Relaxed point defects in Ta3AlC2 (P63/mmc)

Each is one defect in a periodic cell, named by the atoms that it adds and removes. Nearby atoms may have rearranged, and its site needn't be the most stable one. Unless it was free, the lattice is the bulk crystal's, which may come from another functional.

O in place of one C atom (Al18C35OTa54), relaxed in r2SCAN:
108
Lattice="-9.2636 0 0 4.6318 -8.0225 0 0 0 19.1886" pbc="T T T"
Ta -3.088 -5.348 0.003
Ta 0 -5.349 0.002
Ta 3.088 -5.348 0.003
Ta -4.632 -2.674 0.002
Ta -1.544 -2.674 0.002
Ta 1.544 -2.674 0.002
Ta -6.176 0 0.002
Ta -3.088 0 0.002
Ta 0 0 0.003
C -3.087 -7.132 1.312
C 0 -7.131 1.311
C 3.087 -7.132 1.312
C -4.632 -4.456 1.312
C -1.544 -4.457 1.311
C 1.544 -4.457 1.311
C -6.176 -1.783 1.311
C -3.088 -1.783 1.311
C 0 -1.782 1.311
Ta -4.632 -6.24 2.577
Ta -1.544 -6.239 2.577
Ta 1.544 -6.239 2.577
Ta -6.176 -3.566 2.577
Ta -3.088 -3.566 2.577
Ta 0 -3.566 2.573
Ta -7.72 -0.891 2.577
Ta -4.632 -0.891 2.573
Ta -1.544 -0.891 2.577
Al -4.632 -8.018 4.795
Al -6.172 -5.351 4.795
Al -3.092 -5.351 4.795
Al 0 -5.339 4.794
Al -4.632 -2.666 4.792
Al -1.535 -2.679 4.794
Al 1.535 -2.679 4.794
Al -6.168 -0.004 4.792
Al -3.095 -0.004 4.792
Ta -4.632 -6.24 7.032
Ta -1.545 -6.247 7.016
Ta 1.545 -6.247 7.016
Ta -6.169 -3.563 7.016
Ta -3.095 -3.563 7.016
Ta -7.714 -0.887 7.016
Ta -4.632 -0.891 7.027
Ta -1.55 -0.887 7.016
Ta 0 -3.566 7.059
C -3.083 -7.134 8.276
C 0 -7.13 8.287
C 3.083 -7.134 8.276
C -4.632 -4.452 8.276
C -1.539 -4.454 8.28
C 1.539 -4.454 8.28
C -6.177 -1.783 8.287
C -3.087 -1.783 8.287
C 0 -1.789 8.28
Ta -3.023 -5.311 9.501
Ta 3.023 -5.311 9.501
Ta 0 -0.075 9.501
Ta -1.55 -8.019 9.596
Ta 1.55 -8.019 9.596
Ta 0 -5.361 9.62
Ta -7.708 -2.668 9.62
Ta -4.632 -2.681 9.596
Ta -1.555 -2.668 9.62
O -4.632 -6.24 10.857
C -1.568 -6.235 10.898
C 1.568 -6.235 10.898
C -6.168 -3.589 10.898
C -3.096 -3.589 10.898
C 0 -3.566 10.916
C -7.736 -0.873 10.898
C -4.632 -0.891 10.903
C -1.528 -0.873 10.898
Ta -3.065 -7.144 12.214
Ta 0 -7.134 12.172
Ta 3.065 -7.144 12.214
Ta -1.553 -4.462 12.161
Ta 1.553 -4.462 12.161
Ta -4.632 -4.431 12.214
Ta -6.174 -1.782 12.172
Ta -3.09 -1.782 12.172
Ta 0 -1.772 12.161
Al -3.081 -5.345 14.403
Al 0 -5.348 14.394
Al 3.081 -5.345 14.403
Al -4.632 -2.673 14.401
Al -1.543 -2.675 14.394
Al 1.543 -2.675 14.394
Al -6.174 -0.001 14.401
Al -3.089 -0.001 14.401
Al 0 -0.007 14.403
Ta -3.088 -7.131 16.618
Ta 0 -7.13 16.617
Ta 3.088 -7.131 16.618
Ta -4.632 -4.457 16.618
Ta -1.543 -4.456 16.618
Ta 1.543 -4.456 16.618
Ta -6.177 -1.783 16.617
Ta -3.087 -1.783 16.617
Ta 0 -1.784 16.618
C -4.632 -6.24 17.883
C -1.544 -6.239 17.882
C 1.544 -6.239 17.882
C -6.176 -3.566 17.882
C -3.088 -3.566 17.882
C 0 -3.566 17.883
C -7.72 -0.891 17.882
C -4.632 -0.891 17.88
C -1.544 -0.891 17.882
